Relaxed structures from a DFT study of SiN adsorbed on Al-terminated Al3Ti(110)

They can include metastable forms and reference structures, such as a clean host or a free molecule. Learned potentials proposed many of the starting structures, and made any amorphous part.

A slab (Al66NSiTi18), relaxed in rev-vdW-DF2 with the first 48 atoms held:
86
Lattice="10.842 0 0 -2.7105 12.9145 0 0 0 22.5" pbc="T T F"
Al 1.355 2.152 6
Al 4.066 2.152 6
Al 6.776 2.152 6
Al 9.487 2.152 6
Al -1.355 6.457 6
Al 1.355 6.457 6
Al 4.066 6.457 6
Al 6.776 6.457 6
Al -1.355 10.762 6
Al 1.355 10.762 6
Al 4.066 10.762 6
Al 6.776 10.762 6
Al 0 0 7.355
Ti 2.711 0 7.355
Al 5.421 0 7.355
Ti 8.132 0 7.355
Ti 0 4.305 7.355
Al 2.71 4.305 7.355
Ti 5.421 4.305 7.355
Al 8.132 4.305 7.355
Al 0 8.61 7.355
Ti 2.711 8.61 7.355
Al 5.421 8.61 7.355
Ti 8.131 8.61 7.355
Al 1.355 2.152 8.71
Al 4.066 2.152 8.71
Al 6.776 2.152 8.71
Al 9.487 2.152 8.71
Al -1.355 6.457 8.71
Al 1.355 6.457 8.71
Al 4.066 6.457 8.71
Al 6.776 6.457 8.71
Al -1.355 10.762 8.71
Al 1.355 10.762 8.71
Al 4.066 10.762 8.71
Al 6.776 10.762 8.71
Ti 0 0 10.066
Al 2.711 0 10.066
Ti 5.421 0 10.066
Al 8.132 0 10.066
Al 0 4.305 10.066
Ti 2.71 4.305 10.066
Al 5.421 4.305 10.066
Ti 8.132 4.305 10.066
Ti 0 8.61 10.066
Al 2.711 8.61 10.066
Ti 5.421 8.61 10.066
Al 8.131 8.61 10.066
Al 4.066 2.147 11.403
Al 6.777 2.146 11.405
Al 1.347 2.151 11.429
Al 9.496 2.152 11.43
Al -1.344 6.461 11.419
Al 1.346 6.461 11.421
Al 4.066 6.456 11.397
Al 6.776 6.455 11.396
Al -1.355 10.763 11.411
Al 1.353 10.758 11.41
Al 4.066 10.762 11.412
Al 6.779 10.767 11.414
Ti 5.422 4.312 12.747
Ti 2.708 0.011 12.799
Ti 8.135 0.01 12.8
Ti 0.001 4.286 12.808
Al 2.758 4.295 12.845
Al 8.087 4.292 12.847
Ti 2.712 8.59 12.797
Ti 8.131 8.594 12.799
Al 0.002 0.007 12.956
Al 0.001 8.553 13.025
Al 5.422 8.625 12.966
Al 2.71 12.904 12.981
Al 6.749 6.46 14.05
Al 1.453 2.118 14.121
Al 9.391 2.119 14.123
Al 4.099 2.186 14.059
Al 6.745 2.187 14.062
Al 1.428 6.435 14.112
Al 9.416 6.433 14.109
Al 4.096 6.46 14.052
Al -1.35 10.749 14.062
Al 1.35 10.752 14.062
Al 4.065 10.761 14.072
Al 6.781 10.758 14.073
N 0.002 3.162 14.723
Si -0.002 4.772 15.494

A slab (Al66NSiTi18), relaxed in rev-vdW-DF2 with the first 48 atoms held:
86
Lattice="10.842 0 0 -2.7105 12.9145 0 0 0 22.5" pbc="T T F"
Al 1.355 2.152 6
Al 4.066 2.152 6
Al 6.776 2.152 6
Al 9.487 2.152 6
Al -1.355 6.457 6
Al 1.355 6.457 6
Al 4.066 6.457 6
Al 6.776 6.457 6
Al -1.355 10.762 6
Al 1.355 10.762 6
Al 4.066 10.762 6
Al 6.776 10.762 6
Al 0 0 7.355
Ti 2.711 0 7.355
Al 5.421 0 7.355
Ti 8.132 0 7.355
Ti 0 4.305 7.355
Al 2.71 4.305 7.355
Ti 5.421 4.305 7.355
Al 8.132 4.305 7.355
Al 0 8.61 7.355
Ti 2.711 8.61 7.355
Al 5.421 8.61 7.355
Ti 8.131 8.61 7.355
Al 1.355 2.152 8.71
Al 4.066 2.152 8.71
Al 6.776 2.152 8.71
Al 9.487 2.152 8.71
Al -1.355 6.457 8.71
Al 1.355 6.457 8.71
Al 4.066 6.457 8.71
Al 6.776 6.457 8.71
Al -1.355 10.762 8.71
Al 1.355 10.762 8.71
Al 4.066 10.762 8.71
Al 6.776 10.762 8.71
Ti 0 0 10.066
Al 2.711 0 10.066
Ti 5.421 0 10.066
Al 8.132 0 10.066
Al 0 4.305 10.066
Ti 2.71 4.305 10.066
Al 5.421 4.305 10.066
Ti 8.132 4.305 10.066
Ti 0 8.61 10.066
Al 2.711 8.61 10.066
Ti 5.421 8.61 10.066
Al 8.131 8.61 10.066
Al 4.064 2.143 11.396
Al 9.488 2.147 11.401
Al 1.356 2.153 11.405
Al 6.771 2.163 11.428
Al -1.346 6.458 11.417
Al 1.366 6.457 11.411
Al 4.074 6.453 11.432
Al 6.787 6.466 11.406
Al -1.354 10.768 11.403
Al 1.357 10.762 11.413
Al 4.063 10.767 11.413
Al 6.778 10.768 11.406
Ti 2.707 0.005 12.779
Ti 8.13 0.013 12.802
Ti 0.005 4.291 12.761
Ti 2.715 8.595 12.805
Ti 8.142 8.635 12.758
Al 2.696 4.289 12.89
Al 8.177 4.311 12.868
Ti 5.439 4.365 12.855
Al 5.406 8.686 12.887
Al -0.002 0.01 12.959
Al 0.007 8.629 12.976
Al 2.698 12.906 12.973
Al 4.035 2.119 14.043
Al 1.345 2.144 14.063
Al 6.759 2.138 14.114
Al 9.493 2.156 14.055
Al -1.343 6.413 14.09
Al 1.317 6.421 14.063
Al 3.984 6.478 14.128
Al 6.905 6.779 14.117
Al -1.348 10.776 14.058
Al 1.358 10.765 14.071
Al 4.056 10.78 14.08
Al 6.784 10.791 14.065
N 5.522 5.588 14.687
Si 6.803 4.474 15.254
